Relaxed structures from a DFT study of I on O's site at the prismatic stacking fault on (11-20) in ZnO (P63mc)

They can include metastable forms and reference structures, such as a clean host or a free molecule. Learned potentials proposed many of the starting structures, and made any amorphous part.

A guest at one site (IO119Zn120, charge +1), relaxed in r2SCAN:
240
Lattice="10.4233 0 0 0 11.2085 0 -2.6058 0 24.4823" pbc="T T T"
Zn 5.203 0.948 0.711
O 0.617 4.667 0.723
O 5.812 4.663 0.717
Zn 7.783 4.678 0.735
Zn -0.029 6.534 0.731
Zn 5.215 6.539 0.726
O 8.425 6.536 0.715
O 0.635 10.26 0.709
Zn 2.613 10.266 0.712
O 5.785 10.273 0.683
Zn 7.759 10.257 0.726
Zn -0.045 0.885 0.785
O 3.212 0.946 0.822
O 8.423 0.901 0.757
Zn 2.59 4.733 0.814
O 3.24 6.555 0.771
O 0.626 1.867 2.342
O 5.818 1.863 2.338
Zn -0.02 3.73 2.346
Zn 5.203 3.732 2.348
O 8.431 3.728 2.325
O 0.618 7.472 2.326
O 5.837 7.481 2.328
Zn 7.811 7.477 2.342
Zn -0.011 9.337 2.344
Zn 5.2 9.343 2.332
O 8.437 9.342 2.325
O 3.226 9.358 2.338
Zn 7.789 1.867 2.363
O 3.223 3.729 2.365
Zn 2.593 7.503 2.373
Zn 2.599 1.868 2.47
O 0.626 4.67 3.942
O 5.839 4.673 3.945
O 8.446 6.536 3.94
O 0.626 10.276 3.941
O 5.844 10.269 3.937
Zn -0.009 0.929 3.971
O 3.247 0.916 4.02
Zn 5.22 0.924 3.97
O 8.443 0.932 3.955
Zn 2.6 4.685 3.984
Zn 7.814 4.673 3.952
Zn -0.004 6.535 3.953
O 3.235 6.543 3.956
Zn 5.212 6.54 3.95
Zn 2.602 10.27 3.97
Zn 7.818 10.272 3.954
O 0.634 1.871 5.564
Zn 2.608 1.88 5.615
O 5.85 1.87 5.567
Zn 7.823 1.875 5.575
Zn 0.003 3.735 5.567
O 3.242 3.74 5.575
Zn 5.219 3.734 5.569
O 8.452 3.739 5.556
O 0.636 7.47 5.554
Zn 2.611 7.476 5.58
O 5.848 7.47 5.557
Zn 7.823 7.475 5.563
Zn 0.005 9.333 5.565
O 3.244 9.336 5.569
Zn 5.219 9.334 5.563
O 8.454 9.339 5.557
Zn 0.008 0.92 7.174
O 3.252 0.935 7.199
Zn 5.224 0.921 7.178
O 8.46 0.937 7.174
O 0.642 4.666 7.169
Zn 2.615 4.686 7.187
O 5.854 4.666 7.173
Zn 7.826 4.683 7.172
Zn 0.008 6.527 7.168
O 3.25 6.543 7.179
Zn 5.223 6.527 7.172
O 8.459 6.544 7.168
O 0.644 10.269 7.166
Zn 2.618 10.285 7.18
O 5.855 10.268 7.168
Zn 7.827 10.284 7.17
O 0.657 1.865 8.773
Zn 2.629 1.883 8.813
O 5.869 1.864 8.781
Zn 7.841 1.881 8.796
Zn 0.022 3.727 8.793
O 3.263 3.744 8.787
Zn 5.236 3.727 8.798
O 8.473 3.744 8.777
O 0.657 7.466 8.771
Zn 2.63 7.485 8.801
O 5.868 7.466 8.777
Zn 7.841 7.483 8.792
Zn 0.023 9.327 8.789
O 3.264 9.346 8.784
Zn 5.237 9.329 8.794
O 8.474 9.346 8.775
Zn 0.042 0.96 10.359
O 3.292 0.988 10.388
Zn 5.258 0.964 10.373
O 8.498 0.988 10.377
O 0.682 4.616 10.375
Zn 2.65 4.642 10.379
O 5.893 4.615 10.384
Zn 7.86 4.64 10.372
Zn 0.043 6.576 10.367
O 3.288 6.6 10.386
Zn 5.256 6.575 10.374
O 8.498 6.599 10.38
O 0.683 10.21 10.374
Zn 2.651 10.239 10.379
O 5.894 10.212 10.383
Zn 7.862 10.237 10.373
O 0.684 0.99 12.218
Zn 2.65 0.968 12.246
O 5.892 0.989 12.241
Zn 7.857 0.966 12.238
Zn 0.04 4.643 12.233
O 3.285 4.618 12.246
Zn 5.252 4.641 12.246
O 8.496 4.616 12.241
O 0.68 6.6 12.234
Zn 2.648 6.578 12.248
O 5.891 6.6 12.244
Zn 7.858 6.576 12.243
Zn 0.045 10.239 12.236
O 3.285 10.216 12.249
Zn 5.252 10.238 12.245
O 8.499 10.217 12.242
Zn 0.011 1.89 13.776
O 3.258 1.867 13.843
Zn 5.229 1.883 13.814
O 8.464 1.867 13.838
O 0.649 3.748 13.832
Zn 2.624 3.73 13.825
O 5.859 3.747 13.849
Zn 7.83 3.731 13.819
Zn 0.015 7.485 13.81
Zn 5.228 7.482 13.826
O 8.466 7.466 13.848
O 0.651 9.344 13.837
Zn 2.624 9.329 13.83
O 5.862 9.346 13.848
Zn 7.834 9.33 13.82
O 3.256 7.466 13.852
O 0.643 0.925 15.38
Zn 2.614 0.916 15.436
O 5.839 0.94 15.444
Zn 7.808 0.921 15.428
Zn -0.006 4.696 15.42
Zn 7.814 6.528 15.447
O 0.632 6.552 15.443
Zn -0.004 10.282 15.432
Zn 5.213 10.283 15.448
O 3.236 4.668 15.457
Zn 5.208 4.684 15.45
O 8.445 4.665 15.455
Zn 2.606 6.532 15.454
O 5.843 6.544 15.458
O 3.241 10.264 15.464
O 8.446 10.27 15.455
Zn -0.007 1.873 16.93
Zn 5.184 1.872 17.035
O 0.617 3.733 17.033
Zn -0.012 7.507 17.026
O 3.213 1.861 17.062
O 8.444 1.865 17.054
Zn 2.597 3.73 17.053
O 5.826 3.732 17.073
Zn 7.798 3.728 17.051
O 3.232 7.479 17.071
Zn 5.206 7.481 17.057
O 8.436 7.471 17.07
Zn 2.595 9.341 17.068
O 5.833 9.346 17.072
Zn 7.808 9.335 17.053
O 0.621 9.362 17.06
O 0.606 0.948 18.577
O 5.817 0.904 18.642
Zn 7.772 0.885 18.613
Zn -0.016 4.735 18.587
O 0.634 6.558 18.628
Zn 2.597 0.947 18.69
O 3.207 4.663 18.683
Zn 5.177 4.68 18.664
O 8.434 4.666 18.675
Zn 2.609 6.538 18.674
O 5.819 6.538 18.683
Zn 7.789 6.534 18.667
O -1.971 10.26 18.688
Zn 0.008 10.268 18.687
O 3.179 10.273 18.717
Zn 5.154 10.259 18.672
Zn -0.249 2.124 19.842
Zn 5.337 1.912 20.229
O 0.597 3.821 20.239
Zn 7.773 9.29 20.241
O -2.133 1.887 20.264
O 3.346 1.895 20.254
Zn 2.59 3.717 20.293
O 5.812 3.796 20.316
Zn 7.768 3.812 20.31
O -1.993 7.437 20.311
Zn -0.016 7.355 20.268
O 3.203 7.443 20.322
Zn 5.176 7.439 20.305
O 0.601 9.236 20.277
Zn 2.593 9.32 20.336
O 5.816 9.304 20.266
I 0.683 0.941 21.941
Zn 3.315 0.926 21.941
O 5.767 0.93 21.941
Zn 7.8 0.927 21.94
Zn -0.005 4.635 21.941
O 3.17 4.633 21.941
O -1.982 4.665 21.94
Zn 5.145 4.681 21.941
O 0.597 6.514 21.941
Zn 2.577 6.517 21.941
O 5.811 6.539 21.94
Zn 7.787 6.534 21.94
Zn -0.241 9.742 21.941
O -2.132 10.202 21.94
O 3.346 10.187 21.941
Zn 5.338 10.166 21.94
Zn 2.593 9.32 23.547
O -2.133 1.887 23.616
O 3.346 1.895 23.629
Zn 2.589 3.717 23.59
O 0.596 3.82 23.643
O 5.812 3.795 23.565
Zn 7.768 3.812 23.57
O -1.993 7.437 23.569
Zn -0.016 7.354 23.614
O 3.202 7.443 23.56
Zn 5.175 7.438 23.576
O 0.601 9.235 23.604
O 5.816 9.303 23.615
Zn 7.773 9.289 23.639
Zn 5.337 1.911 23.653
Zn -0.249 2.123 24.04

A guest at one site (IO119Zn120, charge +1), relaxed in r2SCAN:
240
Lattice="10.4233 0 0 0 11.2085 0 -2.6058 0 24.4823" pbc="T T T"
O 3.207 0.828 0.74
Zn 5.198 0.913 0.683
Zn 5.195 6.518 0.726
Zn -0.049 6.613 0.706
O 8.418 6.597 0.701
O 0.613 10.239 0.705
Zn 2.589 10.156 0.75
O 5.808 10.245 0.697
Zn 7.781 10.24 0.712
Zn -0.045 0.883 0.775
O 8.422 0.897 0.751
O 0.473 4.689 0.752
O 5.952 4.697 0.764
Zn 7.943 4.713 0.788
O 3.202 6.621 0.779
Zn 2.357 4.925 1.176
O 0.635 1.853 2.327
Zn 2.613 1.86 2.33
O 5.785 1.866 2.301
Zn 7.759 1.851 2.344
Zn 5.203 3.749 2.329
O 0.617 7.468 2.341
O 5.812 7.465 2.336
Zn -0.029 9.335 2.349
Zn 5.215 9.34 2.345
O 8.425 9.338 2.334
Zn -0.046 3.687 2.403
O 3.212 3.748 2.441
O 8.423 3.704 2.375
Zn 2.59 7.535 2.431
Zn 7.783 7.48 2.353
O 3.24 9.357 2.389
O 8.438 0.937 3.943
O 8.431 6.531 3.943
O 0.618 10.273 3.944
O 5.837 10.281 3.947
Zn -0.011 0.929 3.962
Zn 5.2 0.935 3.951
O 3.226 0.952 3.956
O 0.626 4.668 3.96
O 5.818 4.664 3.956
Zn 7.788 4.67 3.981
Zn -0.02 6.531 3.964
O 3.223 6.531 3.984
Zn 5.202 6.533 3.966
Zn 2.593 10.305 3.991
Zn 7.811 10.28 3.96
Zn 2.599 4.671 4.088
O 0.626 1.867 5.561
Zn 2.603 1.866 5.589
O 5.844 1.861 5.557
Zn 7.819 1.868 5.572
Zn -0.009 3.729 5.59
O 3.247 3.721 5.639
Zn 5.22 3.724 5.588
O 8.443 3.736 5.574
O 0.626 7.47 5.561
Zn 2.601 7.488 5.602
O 5.839 7.473 5.564
Zn 7.814 7.477 5.571
Zn -0.003 9.335 5.572
O 3.236 9.347 5.575
Zn 5.213 9.34 5.569
O 8.446 9.34 5.56
Zn 0.004 0.92 7.18
O 3.246 0.934 7.186
Zn 5.219 0.92 7.177
O 8.456 0.937 7.174
O 0.636 4.669 7.181
Zn 2.607 4.689 7.229
O 5.852 4.668 7.184
Zn 7.823 4.685 7.19
Zn 0.002 6.53 7.181
O 3.244 6.546 7.192
Zn 5.218 6.529 7.183
O 8.453 6.546 7.173
O 0.638 10.268 7.172
Zn 2.611 10.285 7.194
O 5.85 10.268 7.174
Zn 7.822 10.284 7.177
O 0.655 1.861 8.78
Zn 2.629 1.876 8.811
O 5.866 1.86 8.781
Zn 7.838 1.876 8.802
Zn 0.018 3.722 8.806
O 3.264 3.737 8.81
Zn 5.236 3.724 8.81
O 8.471 3.74 8.787
O 0.654 7.469 8.78
Zn 2.626 7.488 8.817
O 5.865 7.467 8.785
Zn 7.837 7.485 8.802
Zn 0.019 9.332 8.801
O 3.262 9.348 8.792
Zn 5.235 9.332 8.804
O 8.47 9.348 8.781
Zn 0.044 0.966 10.379
O 3.288 0.99 10.393
Zn 5.256 0.966 10.382
O 8.499 0.991 10.386
O 0.682 4.617 10.379
Zn 2.65 4.637 10.399
O 5.894 4.615 10.39
Zn 7.86 4.638 10.382
Zn 0.043 6.576 10.377
O 3.288 6.598 10.394
Zn 5.255 6.574 10.384
O 8.498 6.598 10.384
O 0.682 10.216 10.383
Zn 2.65 10.241 10.39
O 5.893 10.216 10.389
Zn 7.861 10.24 10.382
O 0.683 0.992 12.242
O 5.894 0.994 12.248
Zn 0.041 4.639 12.238
O 8.497 4.617 12.246
O 0.681 6.599 12.24
O 5.893 6.601 12.25
Zn 0.043 10.243 12.247
O 8.498 10.218 12.248
Zn 2.651 0.969 12.258
Zn 7.861 0.969 12.251
O 3.29 4.62 12.258
Zn 5.257 4.641 12.254
Zn 2.65 6.579 12.258
Zn 7.86 6.577 12.25
O 3.288 10.219 12.254
Zn 5.256 10.243 12.254
Zn 0.022 1.877 13.825
Zn 5.233 1.878 13.832
O 0.657 3.738 13.825
Zn 2.629 3.724 13.832
O 5.866 3.742 13.849
Zn 7.837 3.724 13.824
Zn 0.019 7.489 13.818
Zn 5.233 7.487 13.832
O 0.655 9.349 13.844
Zn 2.628 9.333 13.836
Zn 7.837 9.333 13.831
O 3.26 1.861 13.858
O 8.472 1.862 13.852
O 3.261 7.47 13.856
O 8.47 7.469 13.85
O 5.865 9.35 13.854
O 0.64 0.935 15.449
Zn 0.001 4.691 15.406
Zn 5.217 4.686 15.445
O 0.638 6.548 15.444
Zn 0.005 10.287 15.442
Zn 2.613 0.922 15.461
O 5.85 0.939 15.46
Zn 7.822 0.921 15.452
O 3.246 4.67 15.455
O 8.453 4.669 15.45
Zn 2.612 6.53 15.456
O 5.848 6.548 15.462
Zn 7.82 6.531 15.451
O 3.245 10.269 15.465
Zn 5.217 10.286 15.458
O 8.455 10.269 15.461
Zn -0.004 1.867 17.047
O 0.641 3.722 16.996
Zn 7.809 3.73 17.042
Zn -0.005 7.489 17.034
O 3.238 1.862 17.081
Zn 5.213 1.869 17.063
O 8.444 1.868 17.072
Zn 2.615 3.725 17.05
O 5.838 3.737 17.061
O 3.234 7.474 17.074
Zn 5.209 7.478 17.064
O 8.443 7.471 17.072
O 0.63 9.348 17.061
Zn 2.607 9.341 17.069
O 5.841 9.341 17.076
Zn 7.815 9.336 17.062
Zn -0.007 4.672 18.548
Zn -0.013 10.306 18.645
Zn 2.594 0.936 18.686
O 5.832 0.938 18.692
Zn 7.807 0.93 18.672
O 0.62 0.953 18.68
O -1.98 4.668 18.674
O 3.212 4.665 18.682
Zn 5.183 4.671 18.654
O 0.617 6.532 18.652
Zn 2.597 6.534 18.671
O 5.825 6.532 18.692
Zn 7.798 6.532 18.669
O -1.988 10.274 18.69
O 3.231 10.283 18.691
Zn 5.206 10.281 18.675
O 0.606 3.748 20.195
Zn 7.772 3.687 20.231
Zn -0.016 7.536 20.204
O 0.634 9.358 20.246
O -1.971 1.854 20.307
Zn 0.007 1.86 20.306
O 3.179 1.867 20.335
Zn 5.153 1.851 20.291
Zn 2.597 3.75 20.308
O 5.817 3.704 20.26
O -1.989 7.469 20.293
O 3.206 7.466 20.301
Zn 5.177 7.48 20.282
Zn 2.609 9.341 20.292
O 5.819 9.339 20.302
Zn 7.789 9.336 20.285
Zn -0.248 4.925 21.46
Zn 5.337 4.713 21.847
O 0.601 0.828 21.896
O 5.816 0.897 21.885
Zn 7.773 0.883 21.86
O -2.133 4.689 21.883
O 3.346 4.697 21.872
Zn 2.59 6.519 21.911
O 0.597 6.622 21.857
O 5.812 6.597 21.934
Zn 7.769 6.614 21.928
O -1.993 10.239 21.93
Zn -0.017 10.156 21.886
O 3.202 10.245 21.94
Zn 5.175 10.24 21.924
Zn 2.592 0.913 21.954
Zn -0.242 1.334 23.559
O -2.132 1.796 23.558
O 3.345 1.781 23.559
Zn 5.338 1.76 23.559
I 0.682 3.743 23.559
Zn 3.314 3.727 23.56
O 5.768 3.732 23.559
Zn 7.801 3.728 23.558
Zn -0.004 7.437 23.559
O 3.17 7.435 23.559
O -1.982 7.466 23.558
Zn 5.145 7.482 23.559
O 0.596 9.316 23.559
Zn 2.577 9.319 23.559
O 5.811 9.341 23.559
Zn 7.787 9.335 23.558
